Relaxed surfaces of TlTe2Er3 (C2/m)

Miller indices refer to the conventional cell with roughly a = 7.5 Å, b = 12.9 Å, c = 7.5 Å, beta = 109.5°. A slab's termination, or an adsorbate's site, needn't be the most stable one. Unless it was free, the lattice is the bulk crystal's, which may come from another functional.

A (10-1) slab (24 Er, 16 Te and 8 Tl atoms), relaxed in r2SCAN+rVV10:
48
Lattice="8.6516 0 0 0 12.9175 0 0 0 24.5947" pbc="T T F"
Tl 8.641 2.116 7.505
Te 8.602 6.459 7.497
Tl 8.641 10.801 7.505
Te 4.333 2.132 7.636
Te 4.366 6.459 7.563
Te 4.333 10.785 7.636
Er 2.101 0 7.855
Er 6.533 0 7.879
Er 2.093 4.249 7.947
Er 6.561 4.222 7.929
Er 2.093 8.668 7.947
Er 6.561 8.695 7.929
Er 0.045 2.219 10.565
Er 0.045 10.698 10.565
Er 0.127 6.459 10.702
Er 4.159 6.459 10.705
Te 2.155 0 10.825
Te 6.461 0 10.841
Er 4.258 2.216 10.796
Tl 2.148 4.292 10.836
Tl 2.148 8.626 10.836
Er 4.258 10.702 10.796
Te 6.469 4.378 10.9
Te 6.469 8.54 10.9
Te 8.613 2.081 13.694
Te 8.613 10.837 13.694
Tl 4.283 2.167 13.758
Er 2.173 4.243 13.799
Te 4.276 6.459 13.769
Te 8.622 6.459 13.754
Er 2.173 8.675 13.799
Tl 4.283 10.75 13.758
Er 2.273 0 13.889
Er 6.304 0 13.893
Er 6.386 4.239 14.03
Er 6.386 8.678 14.03
Er 4.338 2.209 16.648
Er 4.338 10.708 16.648
Er 8.521 2.237 16.666
Er 4.33 6.459 16.739
Er 8.55 6.459 16.715
Er 8.521 10.681 16.666
Te 2.065 0 17.032
Te 2.098 4.327 16.959
Te 2.098 8.591 16.959
Te 6.481 0 17.097
Tl 6.442 4.342 17.09
Tl 6.442 8.575 17.09

A (131) slab (24 Er, 16 Te and 8 Tl atoms), relaxed in r2SCAN+rVV10:
48
Lattice="9.6626 0 0 3.9006 11.5566 0 0 0 24.6393" pbc="T T F"
Tl 2.366 2.48 7.522
Tl 10.188 6.182 7.527
Te 8.267 10.117 7.508
Te 4.391 8.202 7.565
Te 8.097 0.443 7.669
Te 6.271 4.305 7.664
Er 5.161 1.479 7.917
Er 9.193 3.361 7.899
Er 3.365 5.295 7.949
Er 11.092 9.006 7.934
Er 7.358 7.188 7.96
Er 5.361 11.176 7.952
Er 2.387 2.323 10.587
Er 10.048 6.28 10.581
Er 4.479 8.245 10.722
Er 8.137 10.057 10.708
Er 8.301 0.439 10.822
Er 6.3 4.418 10.824
Tl 7.247 7.228 10.849
Tl 5.354 11.074 10.84
Te 5.363 1.429 10.858
Te 9.169 3.358 10.866
Te 3.352 5.319 10.943
Te 11.134 9.14 10.913
Te 2.429 2.416 13.726
Te 10.211 6.237 13.696
Tl 8.209 0.482 13.799
Tl 6.316 4.329 13.79
Er 7.263 7.139 13.816
Te 4.394 8.198 13.774
Te 8.2 10.127 13.781
Er 5.262 11.118 13.817
Er 5.427 1.499 13.932
Er 9.084 3.312 13.917
Er 3.515 5.277 14.059
Er 11.177 9.234 14.052
Er 8.202 0.38 16.687
Er 2.471 2.551 16.705
Er 6.205 4.368 16.679
Er 10.198 6.262 16.69
Er 4.37 8.196 16.74
Er 8.402 10.078 16.723
Te 7.292 7.252 16.975
Te 5.467 11.113 16.97
Te 5.296 1.439 17.131
Te 9.172 3.355 17.074
Tl 3.375 5.375 17.112
Tl 11.197 9.077 17.117
